Relaxed structures: Al0.125Ga0.875N/Al0.0625Ga0.9375N on GaN(10−10)

Each layer is strained to the substrate's lattice, and an alloy is one quasirandom cell.

A superlattice of the two layers (Al6Ga58N64), relaxed in r2SCAN:
128
Lattice="10.362 0 0 0 6.364 0 0 0 21.9465" pbc="T T T"
N 0.673 1.552 0.936
Ga 3.871 1.579 0.929
N 5.826 1.589 0.915
Ga 9.073 1.586 0.914
N 0.673 4.812 0.936
Ga 3.871 4.785 0.929
N 5.826 4.775 0.915
Ga 9.073 4.778 0.914
Al 1.298 0 1.832
Ga 6.462 0 1.835
N 8.413 0 1.825
Ga 1.29 3.182 1.824
N 3.24 3.182 1.826
Ga 6.472 3.182 1.822
N 8.43 3.182 1.818
N 3.202 0 1.879
N 0.668 0 3.617
Al 3.866 0 3.655
N 5.769 0 3.656
Ga 9.074 0 3.651
N 0.653 3.182 3.659
Ga 3.881 3.182 3.657
N 5.835 3.182 3.655
Ga 9.061 3.182 3.655
N 3.259 1.557 4.546
N 3.259 4.807 4.546
Ga 1.3 1.588 4.565
Ga 6.462 1.584 4.564
N 8.421 1.586 4.563
Ga 1.3 4.776 4.565
Ga 6.462 4.78 4.564
N 8.421 4.778 4.563
N 0.675 1.629 6.415
Ga 3.871 1.597 6.397
N 5.826 1.593 6.398
Ga 9.073 1.595 6.394
N 0.675 4.735 6.415
Ga 3.871 4.767 6.397
N 5.826 4.771 6.398
Ga 9.073 4.769 6.394
Ga 1.289 0 7.304
N 3.238 0 7.303
Ga 6.472 0 7.304
N 8.431 0 7.301
Al 1.298 3.182 7.309
N 3.203 3.182 7.341
Ga 6.464 3.182 7.314
N 8.415 3.182 7.306
N 0.653 0 9.14
Ga 3.881 0 9.134
N 5.835 0 9.137
Ga 9.061 0 9.137
N 0.668 3.182 9.094
Al 3.867 3.182 9.12
N 5.769 3.182 9.134
Ga 9.074 3.182 9.131
Ga 1.301 1.595 10.043
N 3.259 1.629 10.014
Ga 6.462 1.599 10.043
N 8.421 1.596 10.045
N 3.259 4.735 10.014
Ga 1.301 4.769 10.043
Ga 6.462 4.765 10.043
N 8.421 4.768 10.045
N 0.674 1.556 11.895
Ga 3.873 1.591 11.866
N 5.827 1.589 11.88
Ga 9.075 1.589 11.876
N 0.674 4.808 11.895
Ga 3.873 4.773 11.866
N 5.827 4.775 11.88
Ga 9.075 4.775 11.876
Al 1.289 0 12.787
N 3.189 0 12.772
Ga 6.475 0 12.788
N 8.425 0 12.787
Ga 1.291 3.182 12.788
N 3.242 3.182 12.786
Ga 6.473 3.182 12.788
N 8.43 3.182 12.785
N 0.674 0 14.58
Ga 3.873 0 14.605
N 5.827 0 14.618
Ga 9.076 0 14.617
N 0.651 3.182 14.623
Ga 3.883 3.182 14.619
N 5.837 3.182 14.623
Ga 9.064 3.182 14.621
Ga 1.292 1.59 15.536
N 3.244 1.59 15.531
Ga 6.473 1.589 15.537
N 8.429 1.588 15.536
Ga 1.292 4.774 15.536
N 3.244 4.774 15.531
Ga 6.473 4.775 15.537
N 8.429 4.776 15.536
N 0.673 1.627 17.39
Ga 3.873 1.597 17.37
N 5.827 1.593 17.37
Ga 9.075 1.594 17.369
N 0.673 4.737 17.39
Ga 3.873 4.767 17.37
N 5.827 4.771 17.37
Ga 9.075 4.77 17.369
Ga 1.292 0 18.281
N 3.243 0 18.282
Ga 6.473 0 18.28
N 8.429 0 18.276
Al 1.29 3.182 18.283
N 3.188 3.182 18.284
Ga 6.474 3.182 18.283
N 8.423 3.182 18.28
N 0.651 0 20.115
Ga 3.884 0 20.116
N 5.837 0 20.115
Ga 9.064 0 20.112
N 0.674 3.182 20.076
Ga 3.872 3.182 20.113
N 5.827 3.182 20.114
Ga 9.076 3.182 20.11
Ga 1.291 1.591 21.031
N 3.244 1.588 21.036
Ga 6.473 1.592 21.03
N 8.43 1.594 21.027
Ga 1.291 4.773 21.031
N 3.244 4.776 21.036
Ga 6.473 4.772 21.03
N 8.43 4.77 21.027
